Computed properties of BaScCu2Ge2 (P-3m1)

This crystal was modelled from BaYCu2Ge2 (P-3m1; itself a constructed crystal) by replacing Y by Sc.

How was it computed?
Structure relaxed by r2SCAN in our DFT code. Relaxed separately: PBEsol (our DFT code).

Computing times, on virtual CPUs of a shared AMD EPYC server
Method | k-points | One run
r2SCAN (our DFT code) | 10×10×5 | 52 s on 1 CPU
PBEsol (our DFT code) | 10×10×5 | 38 s on 1 CPU
OFR2 (VASP) | 10×10×5 | not given
MS2 (GPAW) | 10×10×5 | not given
HSE06 (our DFT code) | 8×8×4 | 58 s on 4 CPUs
HSE12+SOC (our DFT code) | 8×8×4 | 1.8 min on 16 CPUs
One run is the wall time to compute the 6-atom cell from scratch, at fixed geometry with those k-points, plus any analysis of its bands, orbitals and charges, which differs between methods.

The plasma energy is the unscreened one, from the bands' slopes on the Fermi surface, which was sampled on a fine grid of its own, and not on the k-mesh. It is not the plasmon's energy, which is shifted by transitions between bands. Among metals that have been measured, Drude fits to optical data mostly come within 10% of such values for simple and noble metals. They are up to about 40% lower for transition metals and their compounds, and lower still for strongly correlated ones. The mean over directions is a root mean square. The resistivity is only the part that phonons cause in a perfect, ordered crystal, by the Boltzmann equation with harmonic phonons and no thermal expansion. In tests, half of 74 compounds measured 1.1 to 2 times r2SCAN's value, or 1.2 to 2.1 times PBEsol's, in part from their defects. A quarter measured more, carbides often several times as much, and a few about a third less than was computed. The mean over directions is the inverse of the mean conductivity, and is near a polycrystal's value.

Where are the atoms?
The crystal is trigonal (P-3m1). Its primitive cell in POSCAR format:
BaScCu2Ge2
1.0
4.2794 0 0
-2.1397 3.706 0
0 0 7.835
Cu Ge Sc Ba
2 2 1 1
Direct
0.3333 0.6667 0.3394
0.6667 0.3333 0.6606
0.3333 0.6667 0.6928
0.6667 0.3333 0.3072
0 0 0.5
0 0 0

What is known of its stability?
At 0 K, r2SCAN finds no imaginary vibration in a supercell of 192 atoms.

What does the calculation predict?
Property | r2SCAN | PBEsol
Formation energy (eV/atom) | −0.612 | −0.588
Volume per atom (Å³) | 20.71 | 20.10
Resistivity from phonons at 300 K (mean over directions), in μΩ cm | 31.4 | 32.4
Drude plasma energy (mean over directions), in eV | 3.22 | 3.23

It has no band gap in r2SCAN. It has none in HSE06 or HSE12+SOC either.